Relaxed structures: GaP0.375Sb0.625/AlAs0.5P0.5 on GaAs(001)

Each layer is strained to the substrate's lattice, and an alloy is one quasirandom cell.

A superlattice of the two layers (Al24As14Ga24P21Sb13), relaxed in r2SCAN:
96
Lattice="7.9917 0 0 0 7.9917 0 0 0 34.508" pbc="T T T"
Ga 3.874 4.002 0.81
Ga 3.863 7.985 0.796
Ga 0.155 4.003 0.888
Ga 0.164 7.986 0.87
P 2.041 0.011 2.31
Sb 5.98 0.017 2.299
P 2.042 3.984 2.314
Sb 5.981 3.981 2.319
Ga 2.091 5.994 3.635
Ga 2.027 1.997 3.716
Ga 5.989 1.994 3.949
Ga 5.853 6 3.878
P 0.049 1.996 5.163
P 3.957 1.996 5.177
P 3.919 5.995 5.174
Sb 0.034 5.995 5.265
Ga 3.956 0 6.506
Ga 3.957 3.996 6.504
Ga 0.014 0.193 6.674
Ga 0.013 3.803 6.672
Sb 2.042 0.067 8.234
Sb 5.932 0.06 8.226
Sb 2.042 3.929 8.234
Sb 5.932 3.935 8.226
Ga 1.989 5.994 9.74
Ga 6.009 5.994 9.8
Ga 2.15 1.997 9.935
Ga 5.811 1.998 9.979
Sb 0.023 1.997 11.419
P 3.941 1.996 11.426
Sb 0.048 5.996 11.422
Sb 3.961 5.995 11.392
Ga 3.884 0.149 12.891
Ga 3.879 3.845 12.884
Ga 0.157 0.005 13.064
Ga 0.162 3.992 13.058
P 2.077 0.048 14.429
P 2.077 3.949 14.427
Sb 5.959 3.941 14.441
Sb 5.959 0.055 14.462
Ga 2.147 5.994 15.706
Ga 2.023 1.999 15.871
Ga 5.787 5.984 15.972
Ga 6.009 2.01 16.149
P 3.942 2.006 17.348
Sb 0.043 5.988 17.254
P 3.893 5.986 17.338
P 0.082 2.009 17.355
Al 3.95 0.006 18.655
Al 3.917 3.989 18.687
Al 0.039 0.117 18.769
Al 0.08 3.885 18.8
As 5.959 0.01 20.095
As 5.964 3.985 20.091
As 2.03 0.01 20.175
P 2.032 3.983 20.154
Al 2.029 2.049 21.536
Al 5.962 2.001 21.535
Al 2.038 5.94 21.528
Al 5.953 5.991 21.53
As 0.004 2.014 22.927
As 0.005 5.978 22.918
P 3.991 5.976 22.912
As 3.992 2.012 22.98
Al 3.997 4.056 24.342
Al 3.952 7.929 24.297
Al 0.047 7.988 24.329
Al 7.991 4 24.374
P 2.01 4.014 25.688
P 5.982 4.015 25.687
P 2.012 7.973 25.689
As 5.983 7.973 25.687
Al 2.046 2.001 27
Al 5.947 2.047 27.033
Al 2.001 5.99 27.047
Al 5.993 5.946 27.08
As 0.007 2.012 28.395
P 3.991 2.013 28.393
P 0.007 5.977 28.387
P 3.992 5.979 28.394
Al 3.963 3.999 29.749
Al 7.982 7.936 29.74
Al 4.01 7.99 29.702
Al 0.039 4.05 29.788
P 2.013 4.019 31.12
As 2.011 7.971 31.11
As 5.986 4.017 31.178
As 5.985 7.969 31.178
Al 1.985 2.04 32.441
Al 2.057 5.954 32.519
Al 6.011 2 32.578
Al 5.939 5.99 32.651
As 3.937 2.004 33.892
As 0.066 2.006 33.955
As 0.064 5.987 33.952
P 3.938 5.986 33.969
